Relaxed crystal structures

La2ZnSnO6 (P21/c), relaxed in r2SCAN:
{"group": "P2_1/c", "cell": {"a": 5.646, "b": 5.778, "c": 9.854, "beta": 125.21}, "sites": [["La", "4e", 0.2615, 0.0469, 0.7493], ["Zn", "2a", 0, 0, 0], ["Sn", "2d", 0.5, 0, 0.5], ["O", "4e", 0.158, 0.0299, 0.253], ["O", "4e", 0.257, 0.7014, 0.0495], ["O", "4e", 0.3513, 0.2086, 0.0516]]}
